Relaxed crystal structures

ScIr3B4 (P63/m), relaxed in PBE:
{"group": "P6_3/m", "cell": {"a": 7.605, "c": 3.472}, "sites": [["Sc", "2c", "1/3", "2/3", 0.25], ["Ir", "6h", 0.329, 0.0758, 0.25], ["B", "2b", 0, 0, 0], ["B", "6h", 0.4517, 0.4015, 0.25]]}

ScIrGe (Pnma), relaxed in PBE:
{"group": "Pnma", "cell": {"a": 6.505, "b": 4.155, "c": 7.517}, "sites": [["Sc", "4c", 0.0161, 0.25, 0.6889], ["Ir", "4c", 0.1627, 0.25, 0.0576], ["Ge", "4c", 0.281, 0.25, 0.3783]]}

Sc4Ir7Ge6 (Im-3m), relaxed in PBE:
{"group": "Im-3m", "cell": {"a": 8.199}, "sites": [["Sc", "8c", 0.25, 0.25, 0.25], ["Ir", "2a", 0, 0, 0], ["Ir", "12d", 0.25, 0, 0.5], ["Ge", "12e", 0.3121, 0, 0]]}

ScIrZn2 (Fm-3m), relaxed in PBE:
{"group": "Fm-3m", "cell": {"a": 6.269}, "sites": [["Sc", "4a", 0, 0, 0], ["Ir", "4b", 0.5, 0.5, 0.5], ["Zn", "8c", 0.25, 0.25, 0.25]]}

ScIrZn2 (F-43m), relaxed in PBE:
{"group": "F-43m", "cell": {"a": 6.332}, "sites": [["Sc", "4a", 0, 0, 0], ["Zn", "4b", 0.5, 0.5, 0.5], ["Ir", "4c", 0.25, 0.25, 0.25], ["Zn", "4d", 0.75, 0.75, 0.75]]}

Sc2IrAl (Fm-3m), relaxed in PBE:
{"group": "Fm-3m", "cell": {"a": 6.597}, "sites": [["Al", "4a", 0, 0, 0], ["Ir", "4b", 0.5, 0.5, 0.5], ["Sc", "8c", 0.25, 0.25, 0.25]]}

ScIrSn (P-62m), relaxed in PBE:
{"group": "P-62m", "cell": {"a": 7.571, "c": 3.469}, "sites": [["Sc", "3g", 0.6061, 0, 0.5], ["Sn", "3f", 0.2761, 0, 0], ["Ir", "1b", 0, 0, 0.5], ["Ir", "2c", "1/3", "2/3", 0]]}

Sc4Ir7Sn6 (Im-3m), relaxed in PBE:
{"group": "Im-3m", "cell": {"a": 8.598}, "sites": [["Sc", "8c", 0.25, 0.25, 0.25], ["Ir", "2a", 0, 0, 0], ["Ir", "12d", 0.25, 0, 0.5], ["Sn", "12e", 0.3097, 0, 0]]}

ScIrSn (Imm2), relaxed in PBE:
{"group": "Imm2", "cell": {"a": 7.02, "b": 13.043, "c": 7.538}, "sites": [["Sc", "4c", 0.2494, 0, 0], ["Sc", "8e", 0.2437, 0.3027, 0.0905], ["Ir", "4c", 0.2742, 0, 0.3937], ["Ir", "4d", 0, 0.1636, 0.8958], ["Ir", "4d", 0, 0.3303, 0.3917], ["Sn", "2a", 0, 0, 0.6565], ["Sn", "2b", 0, 0.5, 0.1801], ["Sn", "4d", 0, 0.1314, 0.263], ["Sn", "4d", 0, 0.3566, 0.7502]]}
